Relaxed surfaces of Pt2Si3 (P63/mmc)

Miller indices refer to the conventional cell with roughly a = 3.9 Å, c = 12.2 Å. A slab's termination, or an adsorbate's site, needn't be the most stable one. Unless it was free, the lattice is the bulk crystal's, which may come from another functional.

A (10-10) slab (16 Pt and 24 Si atoms), relaxed in r2SCAN:
40
Lattice="3.9098 0 0 0 12.0109 0 0 0 27.7638" pbc="T T F"
Si 0 3.003 7.559
Si 1.955 6.733 8.285
Si 1.955 11.283 8.285
Pt 1.955 1.655 8.414
Pt 1.955 4.35 8.414
Si 0 0.746 9.421
Si 0 5.259 9.421
Pt 0 7.66 9.412
Pt 0 10.357 9.412
Si 1.955 9.008 10.366
Si 1.955 3.003 10.566
Si 0 6.763 11.61
Si 0 11.253 11.61
Pt 0 1.652 11.702
Pt 0 4.354 11.702
Pt 1.955 7.654 12.693
Pt 1.955 10.362 12.693
Si 1.955 0.773 12.797
Si 1.955 5.233 12.797
Si 0 9.008 13.825
Si 0 3.003 13.939
Si 1.955 6.778 14.967
Si 1.955 11.238 14.967
Pt 1.955 1.649 15.071
Pt 1.955 4.357 15.071
Pt 0 7.657 16.061
Pt 0 10.359 16.061
Si 0 0.758 16.154
Si 0 5.248 16.154
Si 1.955 9.008 17.198
Si 1.955 3.003 17.398
Si 0 6.752 18.343
Si 0 11.264 18.343
Pt 0 1.654 18.352
Pt 0 4.351 18.352
Pt 1.955 7.661 19.35
Pt 1.955 10.356 19.35
Si 1.955 0.728 19.479
Si 1.955 5.278 19.479
Si 0 9.008 20.205

A (10-12) slab (16 Pt and 24 Si atoms), relaxed in r2SCAN:
40
Lattice="3.9098 0 0 0 13.7884 0 0 0 25.6663" pbc="T T F"
Pt 1.955 2.903 7.379
Si 0 10.868 7.613
Si 1.955 5.206 7.943
Pt 1.955 9.466 8.189
Si 1.955 0.799 8.545
Si 0 8.047 8.534
Si 0 3.249 8.559
Pt 0 13.009 8.715
Si 1.955 11.69 9.128
Pt 0 5.676 9.278
Pt 0 1.457 10.307
Si 1.955 9.137 10.541
Si 0 3.799 11.041
Si 1.955 6.126 11.031
Pt 0 7.795 11.127
Pt 1.955 11.38 11.491
Si 0 13.062 11.47
Si 1.955 1.714 11.636
Si 0 10.051 12.139
Pt 1.955 4.109 12.396
Pt 1.955 13.49 13.27
Si 0 7.548 13.527
Si 1.955 2.097 14.03
Si 0 4.538 14.196
Pt 1.955 6.219 14.175
Pt 0 9.805 14.54
Si 0 0.012 14.625
Si 1.955 11.474 14.635
Si 1.955 8.462 15.126
Pt 0 2.354 15.359
Pt 0 11.923 16.388
Si 1.955 5.91 16.538
Pt 0 4.59 16.952
Si 0 0.562 17.108
Si 1.955 3.012 17.121
Si 0 9.552 17.132
Pt 1.955 8.133 17.477
Si 1.955 12.393 17.724
Si 0 6.731 18.053
Pt 1.955 0.908 18.287

A (10-12) slab (24 Pt and 36 Si atoms), relaxed in r2SCAN:
60
Lattice="3.9098 0 0 0 13.7884 0 0 0 31.5652" pbc="T T F"
Pt 1.955 2.887 7.332
Si 0 10.849 7.546
Si 1.955 5.167 7.962
Pt 1.955 9.429 8.141
Si 1.955 0.732 8.407
Si 0 3.214 8.509
Si 0 8.01 8.519
Pt 0 12.979 8.638
Si 1.955 11.646 9.12
Pt 0 5.623 9.281
Pt 0 1.43 10.232
Si 1.955 9.096 10.489
Si 0 3.751 11.014
Si 1.955 6.096 11.066
Pt 0 7.765 11.091
Si 0 12.96 11.269
Pt 1.955 11.329 11.512
Si 1.955 1.701 11.556
Si 0 9.985 12.127
Pt 1.955 4.019 12.389
Pt 1.955 13.559 13.152
Si 0 7.466 13.487
Si 1.955 2.079 14.045
Si 0 4.491 14.163
Pt 1.955 6.117 14.161
Si 1.955 11.375 14.352
Si 0 0.052 14.512
Pt 0 9.732 14.49
Si 1.955 8.363 15.04
Pt 0 2.331 15.424
Pt 0 11.942 16.141
Si 1.955 5.91 16.525
Si 0 0.433 17.053
Pt 0 4.541 17.075
Si 1.955 2.898 17.213
Pt 1.955 8.156 17.404
Si 0 9.782 17.402
Si 1.955 12.194 17.521
Si 0 6.808 18.079
Pt 1.955 0.714 18.413
Pt 1.955 10.254 19.177
Si 0 4.288 19.438
Si 1.955 12.572 20.01
Pt 1.955 2.944 20.054
Si 0 1.313 20.297
Pt 0 6.508 20.474
Si 1.955 8.177 20.499
Si 0 10.522 20.551
Si 1.955 5.177 21.076
Pt 0 12.843 21.334
Pt 0 8.651 22.284
Si 1.955 2.627 22.445
Pt 0 1.294 22.927
Si 0 6.263 23.047
Si 0 11.059 23.056
Si 1.955 13.541 23.158
Pt 1.955 4.844 23.425
Si 1.955 9.106 23.603
Si 0 3.424 24.019
Pt 1.955 11.386 24.233

A (10-16) slab (24 Pt and 36 Si atoms), relaxed in r2SCAN:
60
Lattice="3.9098 0 0 0 23.6006 0 0 0 24.6008" pbc="T T F"
Si 0 5.181 7.588
Pt 1.955 6.583 7.745
Pt 0 1.348 7.779
Si 0 8.085 7.832
Si 0 10.449 7.874
Si 0 22.735 8.135
Pt 1.955 11.705 8.319
Si 0 18.32 8.326
Si 1.955 19.639 8.615
Pt 0 15.915 8.84
Si 0 13.443 9.021
Si 1.955 1.801 9.061
Pt 1.955 21.867 9.197
Pt 0 3.557 9.432
Si 1.955 4.961 9.538
Si 1.955 7.788 9.801
Si 1.955 15.409 10.042
Pt 0 9.175 10.095
Si 1.955 10.611 10.547
Pt 0 19.811 10.455
Pt 1.955 13.055 10.686
Si 0 17.417 10.745
Si 0 22.369 10.919
Pt 1.955 0.404 11.135
Si 0 1.894 11.274
Si 0 4.673 11.567
Pt 1.955 6.172 11.622
Si 0 12.584 12.009
Pt 1.955 16.879 11.991
Si 1.955 19.375 12.078
Si 0 7.707 12.523
Pt 0 10.203 12.609
Si 1.955 14.498 12.592
Pt 0 20.91 12.978
Si 1.955 22.409 13.034
Si 1.955 1.587 13.327
Pt 0 3.077 13.466
Si 1.955 4.713 13.682
Si 1.955 9.665 13.855
Pt 0 14.027 13.915
Pt 1.955 7.271 14.146
Si 0 16.471 14.054
Pt 1.955 17.906 14.506
Si 0 11.673 14.559
Si 0 19.294 14.8
Si 0 22.121 15.063
Pt 1.955 23.525 15.169
Pt 0 5.215 15.404
Si 0 1.68 15.54
Si 1.955 13.638 15.58
Pt 1.955 11.167 15.761
Si 0 7.443 15.985
Si 1.955 8.762 16.275
Pt 0 15.377 16.281
Si 1.955 4.347 16.466
Si 1.955 16.633 16.727
Pt 1.955 2.133 16.822
Si 1.955 18.997 16.769
Pt 0 20.499 16.856
Si 1.955 21.901 17.012

A (10-13) slab (16 Pt and 24 Si atoms), relaxed in r2SCAN:
40
Lattice="3.9098 0 0 1.9549 15.7303 0 0 0 24.961" pbc="T T F"
Pt 1.953 2.12 7.356
Si 3.915 12.423 8.062
Pt 1.961 13.771 8.2
Si 3.911 15.541 8.197
Si 1.953 4.312 8.305
Si 3.908 2.3 8.535
Si 3.913 10.134 8.879
Pt 1.958 8.636 9.303
Si 3.912 7.126 9.467
Pt 3.908 4.647 9.676
Pt 3.908 0.203 9.904
Pt 3.912 12.003 10.5
Si 1.957 10.596 10.729
Si 1.957 13.612 10.713
Si 3.909 2.379 11.018
Si 1.953 0.22 11.263
Si 1.954 4.722 11.49
Si 1.955 7.809 11.546
Pt 3.91 6.393 11.947
Pt 1.954 2.437 12.378
Pt 3.91 13.719 12.583
Pt 1.955 9.763 13.014
Si 3.91 8.346 13.415
Si 3.911 11.433 13.471
Si 1.957 0.205 13.698
Si 1.955 13.776 13.943
Si 3.908 2.544 14.248
Si 3.907 5.56 14.232
Pt 1.953 4.152 14.461
Pt 3.912 0.222 15.057
Pt 1.957 11.508 15.285
Si 1.952 9.03 15.494
Pt 3.906 7.52 15.658
Si 1.952 6.021 16.082
Si 1.957 13.855 16.426
Si 3.911 11.843 16.656
Si 1.953 0.614 16.764
Pt 3.904 2.384 16.761
Si 1.949 3.733 16.899
Pt 3.912 14.035 17.605

A (10-13) slab (24 Pt and 36 Si atoms), relaxed in r2SCAN:
60
Lattice="3.9098 0 0 1.9549 15.7303 0 0 0 30.1317" pbc="T T F"
Pt 1.959 2.088 7.307
Si 3.924 12.411 8.103
Pt 1.97 13.787 8.221
Si 3.916 15.534 8.184
Si 1.96 4.257 8.288
Si 3.914 2.277 8.486
Si 3.918 10.119 8.824
Pt 1.962 8.606 9.243
Si 3.917 7.095 9.375
Pt 3.915 4.559 9.638
Pt 3.91 0.258 9.891
Pt 3.923 11.955 10.585
Si 1.967 10.527 10.663
Si 1.962 13.595 10.655
Si 3.914 2.404 11.06
Si 1.956 0.297 11.244
Si 1.96 4.686 11.512
Si 1.96 7.734 11.473
Pt 3.914 6.294 11.846
Pt 1.959 2.424 12.47
Pt 3.906 13.871 12.488
Pt 1.963 9.693 12.907
Si 3.912 11.411 13.195
Si 3.917 8.278 13.257
Si 1.957 0.23 13.781
Si 1.952 13.862 13.838
Si 3.909 5.592 14.183
Si 3.91 2.542 14.284
Pt 1.954 4.156 14.601
Pt 1.952 11.559 14.944
Pt 3.913 0.224 15.188
Pt 3.911 7.627 15.531
Si 1.954 9.241 15.848
Si 1.955 6.19 15.949
Si 1.957 13.651 16.293
Si 3.907 11.553 16.35
Si 1.952 0.371 16.936
Si 1.948 3.505 16.875
Pt 3.901 2.09 17.225
Pt 3.914 13.642 17.644
Pt 3.906 9.358 17.662
Pt 1.95 5.488 18.285
Si 3.905 7.096 18.62
Si 3.905 4.049 18.658
Si 3.909 11.485 18.888
Si 1.951 9.379 19.072
Si 3.898 1.255 19.469
Si 1.948 13.917 19.476
Pt 3.897 15.558 19.547
Pt 1.954 11.525 20.241
Pt 1.95 7.223 20.494
Si 1.948 4.688 20.756
Pt 3.903 3.177 20.889
Si 1.947 1.664 21.307
Si 1.951 9.505 21.646
Si 3.905 7.525 21.844
Si 3.904 11.978 21.948
Pt 1.939 13.726 21.91
Si 3.895 15.102 22.029
Pt 3.906 9.694 22.824

A (20-21) slab (28 Pt and 42 Si atoms), relaxed in r2SCAN with the first 29 atoms held:
70
Lattice="3.9098 0 0 1.9549 24.2592 0 0 0 27.1622" pbc="T T F"
Si 1.955 8.447 11.301
Si 3.91 16.754 11.332
Pt 3.91 0.998 11.391
Pt 3.91 19.153 11.67
Pt 3.91 3.689 11.77
Pt 3.91 21.844 12.049
Si 3.91 6.087 12.108
Si 1.955 14.394 12.139
Si 3.91 24.242 12.388
Si 3.91 10.492 12.729
Si 1.955 4.388 13.008
Si 1.955 20.341 12.977
Pt 3.91 12.891 13.067
Pt 1.955 6.787 13.347
Pt 3.91 15.582 13.446
Pt 1.955 9.478 13.726
Si 3.91 2.028 13.816
Si 3.91 17.981 13.785
Si 1.955 11.877 14.064
Si 3.91 22.386 14.405
Pt 1.955 0.525 14.744
Si 3.91 7.975 14.654
Si 1.955 16.281 14.685
Pt 1.955 18.68 15.023
Pt 1.955 3.216 15.123
Pt 1.955 21.371 15.402
Si 1.955 5.615 15.461
Si 3.91 13.921 15.492
Si 1.955 23.77 15.74
Si 3.91 2.864 7.498
Si 3.91 23.27 7.764
Pt 1.955 1.391 8.177
Pt 1.955 4.085 8.533
Si 1.955 6.483 8.795
Pt 1.955 22.142 8.8
Si 3.91 0.311 9.013
Si 3.91 14.797 9.167
Si 1.955 10.962 9.401
Si 3.91 4.874 9.66
Si 3.91 20.964 9.695
Pt 1.955 13.338 9.858
Pt 3.91 7.237 10.052
Pt 1.955 16.03 10.175
Pt 3.91 9.899 10.442
Si 1.955 18.399 10.384
Si 1.955 2.493 10.473
Si 3.91 12.276 10.706
Si 1.955 22.832 11.06
Si 1.955 10.064 16.096
Si 3.91 3.949 16.342
Si 3.91 19.859 16.306
Pt 1.955 12.455 16.351
Pt 3.91 6.35 16.555
Pt 1.955 15.12 16.747
Pt 3.91 9.018 17.046
Si 1.955 17.476 17.135
Si 1.955 1.638 17.286
Si 3.91 11.39 17.375
Si 1.955 22.034 17.756
Si 1.955 7.704 17.927
Pt 3.91 0.177 18.025
Si 3.91 15.867 18.022
Pt 3.91 18.273 18.258
Pt 3.91 2.872 18.457
Pt 3.91 20.969 18.584
Si 3.91 5.282 18.737
Si 3.91 23.339 19.021
Si 1.955 19.446 19.281
Si 1.955 3.62 19.634
Pt 1.955 6.036 19.687

A (30-32) slab (40 Pt and 60 Si atoms), relaxed in r2SCAN with the first 44 atoms held:
100
Lattice="3.9098 0 0 0 36.6635 0 0 0 27.2798" pbc="T T F"
Pt 0 0.782 11.296
Pt 1.955 31.335 11.296
Si 1.955 8.228 11.547
Si 0 26.56 11.547
Pt 0 3.453 11.798
Pt 1.955 34.006 11.798
Si 0 16.524 11.958
Si 1.955 22.635 11.958
Si 0 5.833 12.245
Si 1.955 36.386 12.245
Pt 0 18.905 12.405
Pt 1.955 25.016 12.405
Si 1.955 14.13 12.656
Si 0 32.462 12.656
Pt 0 21.576 12.907
Pt 1.955 27.686 12.907
Si 1.955 4.095 13.067
Si 0 10.205 13.067
Si 0 23.957 13.355
Si 1.955 30.067 13.355
Pt 1.955 6.475 13.514
Pt 0 12.586 13.514
Si 0 1.7 13.765
Si 1.955 20.032 13.765
Pt 1.955 9.146 14.016
Pt 0 15.257 14.016
Si 0 28.329 14.176
Si 1.955 34.439 14.176
Si 1.955 11.527 14.464
Si 0 17.638 14.464
Pt 1.955 0.156 14.624
Pt 0 30.709 14.624
Si 0 7.602 14.875
Si 1.955 25.934 14.875
Pt 1.955 2.827 15.126
Pt 0 33.38 15.126
Si 1.955 15.899 15.285
Si 0 22.01 15.285
Si 1.955 5.208 15.573
Si 0 35.761 15.573
Pt 1.955 18.28 15.733
Pt 0 24.39 15.733
Si 0 13.504 15.984
Si 1.955 31.836 15.984
Si 0 2.823 7.5
Si 1.955 35.631 7.581
Pt 1.955 1.327 8.103
Pt 1.955 4.001 8.584
Si 0 23.216 8.638
Si 1.955 27.055 8.638
Pt 0 34.457 8.566
Si 0 0.207 8.891
Si 1.955 6.384 8.953
Pt 0 25.58 9.219
Si 1.955 33.24 9.404
Si 0 4.736 9.747
Si 0 14.658 9.713
Pt 1.955 22.037 9.661
Pt 0 28.268 9.665
Si 1.955 10.831 9.761
Si 1.955 24.442 9.985
Si 0 30.635 9.969
Pt 0 7.078 10.247
Pt 1.955 13.183 10.322
Si 1.955 2.314 10.45
Si 0 20.813 10.519
Pt 0 9.72 10.752
Pt 1.955 15.856 10.775
Si 1.955 28.965 10.866
Si 0 35.038 10.856
Si 0 12.081 11.126
Si 1.955 18.222 11.071
Pt 1.955 20.932 16.201
Pt 0 27.055 16.165
Si 0 3.507 16.376
Si 1.955 9.65 16.411
Si 1.955 23.273 16.65
Pt 0 5.901 16.698
Si 0 29.394 16.674
Pt 1.955 12.042 16.781
Si 0 19.518 17.049
Si 1.955 1.147 17.216
Pt 0 8.552 17.308
Pt 1.955 14.691 17.322
Si 1.955 27.744 17.489
Si 0 33.927 17.51
Si 0 10.909 17.75
Si 1.955 17.055 17.784
Pt 1.955 30.14 17.837
Pt 0 36.313 17.888
Si 1.955 7.19 18.131
Pt 1.955 32.821 18.298
Pt 0 2.328 18.434
Si 0 15.34 18.559
Si 0 4.722 18.825
Pt 0 17.77 18.76
Si 1.955 35.172 18.839
Si 0 31.276 18.912
Si 1.955 3.025 19.644
Pt 1.955 5.438 19.804

A (10-11) slab (16 Pt and 24 Si atoms), relaxed in r2SCAN with the first 14 atoms held:
40
Lattice="3.9098 0 0 1.9549 12.479 0 0 0 27.4302" pbc="T T F"
Pt 3.91 2.973 11.824
Si 3.91 11.697 11.938
Si 1.955 7.752 11.998
Si 3.91 5.304 12.481
Si 1.955 3.5 13.145
Si 3.91 1.053 13.628
Si 3.91 9.586 13.688
Pt 1.955 5.831 13.802
Pt 3.91 11.918 14.345
Pt 1.955 8.447 14.54
Pt 1.955 2.054 15.083
Si 1.955 10.778 15.197
Si 3.91 6.833 15.257
Si 1.955 4.386 15.74
Si 3.909 11.347 7.234
Si 3.909 2.712 7.533
Pt 1.954 1.188 7.951
Pt 1.954 10.102 8.126
Pt 1.954 3.826 8.63
Si 1.954 12.469 8.637
Si 3.909 8.815 8.833
Si 1.952 6.144 9.119
Si 3.908 4.422 9.902
Si 1.955 1.972 10.387
Pt 3.906 6.774 10.428
Si 1.956 10.453 10.458
Pt 3.909 0.33 11.072
Pt 3.911 9.345 11.331
Si 3.91 2.619 16.381
Pt 3.91 4.969 16.931
Si 1.955 0.139 16.992
Si 1.955 8.734 16.971
Pt 1.955 11.081 17.563
Pt 3.91 7.563 17.743
Pt 3.91 1.231 18.307
Si 3.91 9.867 18.393
Si 1.956 6.109 18.457
Si 3.91 3.582 18.925
Si 1.956 1.815 19.573
Pt 1.955 4.202 19.962

A (10-15) slab (24 Pt and 36 Si atoms), relaxed in r2SCAN:
60
Lattice="3.9098 0 0 1.9549 20.7576 0 0 0 24.9956" pbc="T T F"
Si 3.96 18.988 7.225
Si 4.29 11.019 7.286
Si 4.097 8.643 7.445
Si 2.018 20.328 7.424
Si 4.087 5.739 7.534
Pt 2.134 7.121 7.571
Pt 2.378 12.325 7.684
Pt 3.939 16.677 7.989
Pt 0.177 1.792 8.077
Si 3.933 14.217 8.292
Si 2.108 2.541 9.249
Si 1.99 16.304 9.206
Pt 4.224 20.614 9.198
Pt 3.998 4.215 9.483
Si 2.054 5.663 9.523
Si 2.181 8.528 9.462
Pt 4.158 9.939 9.595
Si 4.003 18.342 9.771
Si 2.135 11.463 9.928
Pt 1.923 13.942 9.905
Pt 2.073 17.909 11.102
Si 1.969 20.471 11.107
Si 3.895 13.57 11.253
Pt 1.919 1.338 11.494
Si 3.89 2.836 11.524
Si 4.028 5.653 11.487
Pt 2.087 7.144 11.454
Si 2.034 15.519 11.718
Pt 3.805 11.201 11.94
Si 3.976 8.697 11.963
Si 3.844 17.675 13.032
Pt 4.014 15.172 13.056
Si 1.876 10.854 13.278
Si 1.975 2.779 13.471
Pt 3.946 4.277 13.502
Pt 1.823 19.229 13.541
Si 3.791 20.72 13.509
Si 3.924 12.803 13.743
Si 1.941 5.902 13.888
Pt 1.837 8.464 13.894
Pt 1.987 12.431 15.09
Si 1.774 14.91 15.067
Si 3.816 8.03 15.225
Pt 3.661 16.433 15.401
Pt 1.866 1.4 15.513
Si 1.729 17.844 15.533
Si 5.766 20.71 15.472
Si 3.757 3.074 15.746
Pt 3.595 5.758 15.798
Si 1.92 10.068 15.789
Si 3.887 12.156 16.703
Pt 1.777 3.823 16.919
Pt 3.881 9.695 17.007
Pt 1.532 14.047 17.312
Pt 5.686 19.252 17.425
Si 3.732 20.634 17.462
Si 1.891 6.045 17.572
Si 3.722 17.729 17.551
Si 3.529 15.353 17.709
Si 3.86 7.385 17.771

A (21-32) slab (36 Pt and 54 Si atoms), relaxed in r2SCAN:
90
Lattice="10.3443 0 0 -2.9555 12.2806 0 0 0 25.3358" pbc="T T F"
Si 5.866 10.944 7.319
Pt 2.673 4.1 7.469
Si 4.977 4.604 7.614
Si 2.674 6.442 7.722
Pt -2.195 10.131 7.689
Si 0.513 0.196 7.876
Pt 8.675 1.069 7.93
Si 0.074 9.256 7.876
Si 6.705 2.825 7.98
Pt 4.922 6.964 8.231
Pt 8.898 3.762 8.549
Si 2.047 10.668 8.46
Si -1.415 6.121 8.694
Si 0.809 4.525 8.893
Si 6.614 8.751 8.946
Pt 4.306 9.658 8.853
Pt 5.188 0.799 9.003
Pt 0.781 7.091 9.033
Si 3.061 2.439 9.111
Si 4.291 12.006 9.123
Si -1.482 10.569 9.867
Pt 1.512 0.689 10.009
Pt 5.216 3.397 9.97
Si 9.668 1.997 10.074
Si 2.79 8.26 10.109
Si 5.143 5.772 10.16
Si 7.454 4.271 10.321
Pt 0.645 9.562 10.356
Pt 7.339 6.727 10.455
Si 0.737 11.975 10.487
Pt 1.457 3.26 11.046
Si 5.218 10.278 11.017
Si 1.358 5.735 11.092
Si -0.765 7.673 11.087
Pt 8.11 0.419 11.256
Si 5.965 1.607 11.433
Pt 7.408 9.361 11.385
Si 3.63 4.052 11.618
Si 7.414 11.836 11.67
Pt 3.531 6.5 11.758
Pt 8.157 3.037 12.358
Si 8.114 5.511 12.49
Si 5.869 7.579 12.471
Si 1.502 10.069 12.489
Pt 3.796 9.115 12.596
Pt 4.331 0.232 12.739
Si 0.013 3.836 12.845
Si 3.671 11.558 12.847
Si 2.258 1.767 12.865
Pt -0.029 6.31 12.978
Pt 4.597 2.846 13.578
Si 4.498 5.295 13.717
Si -2.242 9.791 13.666
Si 2.163 7.74 13.903
Pt -2.236 12.267 13.951
Pt 0.017 8.927 14.08
Si 8.893 1.673 14.249
Si 6.769 3.611 14.244
Pt 6.67 6.086 14.289
Si -0.046 11.349 14.319
Si 4.435 9.652 14.848
Pt 0.789 2.619 14.88
Si 0.674 5.075 15.015
Pt 4.527 12.065 14.98
Si 5.338 1.087 15.227
Si 2.984 3.575 15.176
Si -1.54 7.349 15.261
Pt 6.616 8.658 15.327
Pt 2.912 5.95 15.366
Si 6.655 11.058 15.469
Si 5.067 6.907 16.224
Si 0.881 9.621 16.213
Pt 7.347 2.256 16.303
Pt 2.94 8.547 16.333
Si 1.513 0.595 16.39
Si 7.318 4.822 16.443
Pt 0.866 11.969 16.483
Si 9.543 3.225 16.642
Pt -0.77 5.584 16.787
Si 3.125 10.959 16.875
Pt 3.206 2.383 17.105
Si 1.423 6.521 17.356
Pt -0.548 8.278 17.406
Si 8.054 0.091 17.46
Si 7.614 9.15 17.46
Si 5.454 2.905 17.614
Pt 7.367 11.496 17.646
Si 3.15 4.742 17.722
Pt 5.454 5.246 17.867
Si -0.694 10.683 18.017

A (21-33) slab (36 Pt and 54 Si atoms), relaxed in r2SCAN:
90
Lattice="10.3443 0 0 0.7389 12.6096 0 0 0 25.1233" pbc="T T F"
Si 5.945 10.728 7.279
Si 1.224 3.118 7.434
Pt 8.181 9.866 7.58
Si 2.09 5.275 7.746
Si 10.442 9.005 7.707
Pt 9.236 3.298 7.904
Pt 5.117 0.449 8.035
Si 8.054 12.189 7.998
Si 3.018 1.791 8.148
Pt 3.851 6.675 8.134
Si 9.073 5.579 8.291
Si 2.042 10.372 8.456
Pt 4.352 9.379 8.62
Si 6.587 8.35 8.667
Pt 0.664 6.777 8.801
Pt 5.122 2.986 9.029
Si 4.303 11.703 9.072
Pt 1.459 0.097 9.302
Si 9.681 1.537 9.377
Si 7.392 3.715 9.379
Si 5.1 5.323 9.469
Si 8.842 10.107 9.808
Pt 7.335 6.21 9.857
Si 2.818 7.895 9.911
Pt 1.529 2.78 10.079
Pt 0.634 9.087 10.204
Pt 8.828 12.459 10.289
Si 5.954 1.132 10.356
Si 1.365 5.162 10.57
Si 0.675 11.438 10.62
Si 3.691 3.49 10.835
Si 9.478 7.189 10.836
Si 5.201 9.739 10.831
Pt 7.371 8.731 11.164
Pt 5.046 12.118 11.325
Pt 8.134 2.361 11.433
Pt 3.549 5.818 11.44
Si 2.262 0.969 11.678
Si 7.3 11.17 11.709
Si 8.045 4.778 11.774
Si 10.356 3.169 11.895
Si 5.865 6.807 11.985
Pt 3.789 8.397 12.233
Si 1.527 9.375 12.352
Pt 10.232 5.548 12.498
Pt 4.545 1.996 12.625
Si 3.645 10.779 12.771
Pt 1.383 11.757 12.89
Si 8.913 0.737 13.139
Si 4.422 4.375 13.229
Si 6.733 2.766 13.349
Si 2.172 6.575 13.445
Si 8.216 8.983 13.414
Pt 0.884 1.726 13.684
Pt 6.643 5.183 13.691
Pt 10.471 8.035 13.799
Pt 8.146 11.422 13.959
Si 5.299 0.355 14.287
Si 0.742 4.054 14.288
Si 10.316 10.415 14.292
Si 4.497 8.715 14.503
Si 3.068 2.382 14.554
Si 8.823 6.412 14.768
Pt 6.688 7.695 14.835
Pt 4.538 11.067 14.919
Pt 2.904 4.764 15.044
Si 2.354 12.259 15.212
Pt 7.443 1.334 15.266
Si 6.674 10.047 15.315
Si 9.677 2.221 15.655
Si 7.386 3.829 15.745
Si 5.096 6.007 15.746
Pt 2.974 7.447 15.822
Pt 9.656 4.558 16.094
Si 0.869 8.45 16.051
Pt 3.769 0.767 16.322
Pt 0.821 10.775 16.503
Si 8.93 11.803 16.457
Si 3.13 9.781 16.667
Si 5.705 1.965 16.833
Pt 0.582 0.869 16.99
Si 1.416 5.753 16.975
Pt 9.66 7.095 17.088
Si 7.462 7.965 17.125
Pt 5.542 4.247 17.22
Si 2.343 2.269 17.378
Si 5.074 11.149 17.416
Pt 7.336 10.287 17.544
Si 3.209 4.426 17.689
Si 9.571 9.425 17.844

A (0001) slab (4 Pt and 6 Si atoms), relaxed in r2SCAN:
10
Lattice="3.9098 0 0 -1.9549 3.386 0 0 0 24.6739" pbc="T T F"
Si 0 2.257 7.333
Pt 1.955 1.129 7.976
Si 0 0 9.346
Pt 1.955 1.129 10.701
Si 0 2.257 11.561
Si 1.955 1.129 13.113
Pt 0 2.257 13.973
Si 0 0 15.328
Pt 0 2.257 16.698
Si 1.955 1.129 17.341

A (11-24) slab (28 Pt and 42 Si atoms), relaxed in r2SCAN:
70
Lattice="6.7719 0 0 0 14.332 0 0 0 25.8436" pbc="T T F"
Pt 2.499 3.436 7.339
Pt 4.273 10.602 7.339
Si 4.647 4.378 7.567
Si 2.124 11.544 7.567
Si 2.239 5.646 8.125
Si 4.533 12.812 8.125
Si 3.476 1.501 8.322
Si 3.296 8.667 8.322
Pt 5.709 2.421 8.848
Pt 4.376 6.483 8.794
Pt 1.063 9.587 8.848
Pt 2.396 13.649 8.794
Si 1.183 3.175 9.244
Si 5.589 10.341 9.244
Si 0.081 0.398 9.653
Si 6.691 7.564 9.653
Si 5.657 4.687 9.84
Si 1.115 11.853 9.84
Pt 1.126 5.425 10.273
Pt 5.646 12.591 10.273
Pt 2.282 1.403 10.616
Pt 4.49 8.569 10.616
Si 4.548 2.178 10.901
Si 2.224 9.344 10.901
Si 3.354 6.395 11.123
Si 3.418 13.561 11.123
Si 2.256 3.628 11.609
Si 4.516 10.794 11.609
Pt 4.56 4.404 11.944
Pt 2.212 11.57 11.944
Pt 5.653 0.307 12.129
Pt 1.119 7.473 12.129
Si 1.104 1.123 12.653
Si 5.668 8.289 12.653
Si 6.726 5.416 12.922
Si 0.046 12.582 12.922
Si 5.668 2.543 13.19
Si 1.104 9.709 13.19
Pt 1.119 3.359 13.715
Pt 5.653 10.525 13.715
Pt 4.56 6.428 13.9
Pt 2.212 13.594 13.9
Si 4.516 0.038 14.234
Si 2.256 7.204 14.234
Si 3.354 4.437 14.721
Si 3.418 11.603 14.721
Si 2.224 1.488 14.942
Si 4.548 8.654 14.942
Pt 4.49 2.263 15.228
Pt 2.282 9.429 15.228
Pt 1.126 5.408 15.57
Pt 5.646 12.574 15.57
Si 5.657 6.145 16.003
Si 1.115 13.311 16.003
Si 6.691 3.268 16.191
Si 0.081 10.434 16.191
Si 5.589 0.492 16.6
Si 1.183 7.658 16.6
Pt 1.063 1.245 16.996
Pt 4.376 4.35 17.05
Pt 5.709 8.411 16.996
Pt 2.396 11.516 17.05
Si 3.296 2.165 17.522
Si 3.476 9.331 17.522
Si 2.239 5.186 17.718
Si 4.533 12.352 17.718
Si 4.647 6.455 18.276
Si 2.124 13.621 18.276
Pt 4.273 0.231 18.505
Pt 2.499 7.397 18.505
